Relaxed surfaces of TiSiFe2 (Fm-3m)

Miller indices refer to the conventional cell with roughly a = 5.6 Å. A slab's termination, or an adsorbate's site, needn't be the most stable one. Unless it was free, the lattice is the bulk crystal's, which may come from another functional.

A (110) slab (14 Fe, 7 Si and 7 Ti atoms), relaxed in PBEsol:
28
Lattice="3.9786 0 0 0 5.6266 0 0 0 26.6358" pbc="T T F"
Ti 0 0 7.252
Fe 1.989 1.498 7.444
Si 0 2.813 7.353
Fe 1.989 4.129 7.444
Si 1.989 0 9.304
Fe 0 1.376 9.325
Fe 0 4.25 9.325
Ti 1.989 2.813 9.36
Ti 0 0 11.319
Fe 1.989 1.402 11.335
Si 0 2.813 11.33
Fe 1.989 4.224 11.335
Si 1.989 0 13.318
Fe 0 1.407 13.318
Ti 1.989 2.813 13.318
Fe 0 4.22 13.318
Ti 0 0 15.317
Fe 1.989 1.402 15.301
Si 0 2.813 15.306
Fe 1.989 4.224 15.301
Si 1.989 0 17.332
Fe 0 1.376 17.311
Ti 1.989 2.813 17.276
Fe 0 4.25 17.311
Fe 1.989 1.498 19.192
Fe 1.989 4.129 19.192
Si 0 2.813 19.283
Ti 0 0 19.383

A (111) slab (10 Fe, 5 Si and 5 Ti atoms), relaxed in PBEsol with the first 8 atoms held:
20
Lattice="3.9786 0 0 -1.9893 3.4456 0 0 0 30.1304" pbc="T T F"
Si 0 0 12.223
Fe 0 2.297 13.035
Ti 1.989 1.149 13.847
Fe 0 0 14.659
Si 0 2.297 15.471
Fe 1.989 1.149 16.283
Ti 0 0 17.096
Fe 0 2.297 17.908
Ti 0 0 7.401
Fe 0 2.297 8.26
Si 1.989 1.149 8.904
Fe 0 0 9.747
Ti 0 2.297 10.599
Fe 1.989 1.149 11.408
Si 1.989 1.149 18.734
Fe 0 0 19.519
Ti 0 2.297 20.37
Fe 1.989 1.149 21.199
Si 0 0 21.925
Fe 0 2.297 22.595

A (331) slab (32 Fe, 16 Si and 16 Ti atoms), relaxed in PBEsol:
64
Lattice="3.9786 0 0 0 17.3423 0 0 0 25.0266" pbc="T T F"
Ti 0 17.252 7.441
Fe 0 7.161 7.869
Fe 1.989 15.87 7.867
Si 0 14.576 7.992
Si 1.989 5.904 8.068
Fe 0 4.62 8.398
Fe 1.989 13.357 8.395
Ti 1.989 3.153 8.506
Ti 0 11.866 8.54
Fe 0 1.795 8.998
Fe 1.989 10.44 9.043
Si 1.989 0.485 9.237
Si 0 9.118 9.279
Fe 1.989 7.812 9.56
Fe 0 16.454 9.611
Ti 0 6.403 9.953
Ti 1.989 15.058 9.991
Fe 1.989 4.975 10.261
Fe 0 13.654 10.262
Si 0 3.645 10.547
Si 1.989 12.309 10.539
Fe 1.989 2.298 10.854
Fe 0 10.974 10.863
Ti 0 0.922 11.214
Ti 1.989 9.59 11.207
Fe 0 8.23 11.559
Fe 1.989 16.897 11.553
Si 1.989 6.843 11.86
Si 0 15.507 11.897
Fe 0 5.472 12.205
Fe 1.989 14.139 12.213
Ti 1.989 4.11 12.513
Ti 0 12.776 12.514
Fe 0 2.747 12.813
Fe 1.989 11.414 12.821
Si 1.989 1.379 13.129
Si 0 10.043 13.167
Fe 1.989 8.656 13.467
Fe 0 17.331 13.473
Ti 0 7.296 13.82
Ti 1.989 15.964 13.813
Fe 1.989 5.912 14.164
Fe 0 14.588 14.173
Si 0 4.577 14.488
Si 1.989 13.24 14.48
Fe 1.989 3.232 14.765
Fe 0 11.911 14.765
Ti 0 1.828 15.036
Ti 1.989 10.483 15.074
Fe 1.989 0.432 15.416
Fe 0 9.074 15.466
Si 1.989 7.768 15.748
Si 0 16.401 15.79
Fe 0 6.446 15.983
Fe 1.989 15.091 16.029
Ti 1.989 5.02 16.486
Ti 0 13.733 16.521
Fe 0 3.529 16.632
Fe 1.989 12.266 16.629
Si 1.989 2.309 17.034
Si 0 10.982 16.958
Fe 0 1.016 17.16
Fe 1.989 9.725 17.158
Ti 1.989 16.976 17.585

A (311) slab (28 Fe, 14 Si and 14 Ti atoms), relaxed in PBEsol:
56
Lattice="6.8911 0 0 2.297 7.6184 0 0 0 26.5754" pbc="T T F"
Ti 2.341 7.611 7.462
Fe 1.159 3.836 7.712
Fe 4.607 0.683 7.999
Si 2.396 1.374 8.236
Si 3.385 5.196 8.289
Fe 7.057 2.073 8.625
Fe 8.094 5.849 8.653
Ti 4.662 2.821 8.811
Ti 5.719 6.506 8.813
Fe 2.327 3.449 9.493
Fe 3.437 7.267 9.47
Si 5.748 0.354 9.927
Si 6.862 4.165 9.888
Fe 3.471 1.033 10.313
Fe 4.591 4.842 10.311
Ti 1.176 1.716 10.771
Ti 2.302 5.541 10.787
Fe 5.739 2.433 11.112
Fe 6.872 6.236 11.118
Si 3.474 3.107 11.591
Si 4.615 6.918 11.58
Fe 0.009 0.001 12.03
Fe 1.151 3.803 12.017
Ti 4.595 0.692 12.426
Ti 5.742 4.504 12.418
Fe 2.297 1.382 12.879
Fe 3.443 5.196 12.883
Si 6.891 2.078 13.288
Si 8.04 5.887 13.288
Fe 4.594 2.773 13.696
Fe 5.745 6.578 13.692
Ti 2.296 3.463 14.15
Ti 3.446 7.27 14.157
Fe 6.883 4.154 14.546
Fe 5.741 0.353 14.558
Si 3.417 1.049 14.984
Si 4.573 4.856 14.996
Fe 1.152 1.723 15.464
Fe 2.316 5.538 15.457
Ti 5.715 2.439 15.804
Ti 6.886 6.233 15.788
Fe 3.42 3.123 16.263
Fe 4.598 6.932 16.265
Si 8.035 3.801 16.649
Si 2.326 7.609 16.687
Fe 4.565 0.707 17.083
Fe 5.751 4.507 17.106
Ti 2.229 1.334 17.765
Ti 3.469 5.268 17.763
Fe 7.985 5.925 17.922
Fe 6.726 2.082 17.951
Si 4.495 2.781 18.34
Si 5.803 6.578 18.286
Fe 2.284 3.473 18.576
Fe 5.732 0.32 18.863
Ti 6.847 4.162 19.113
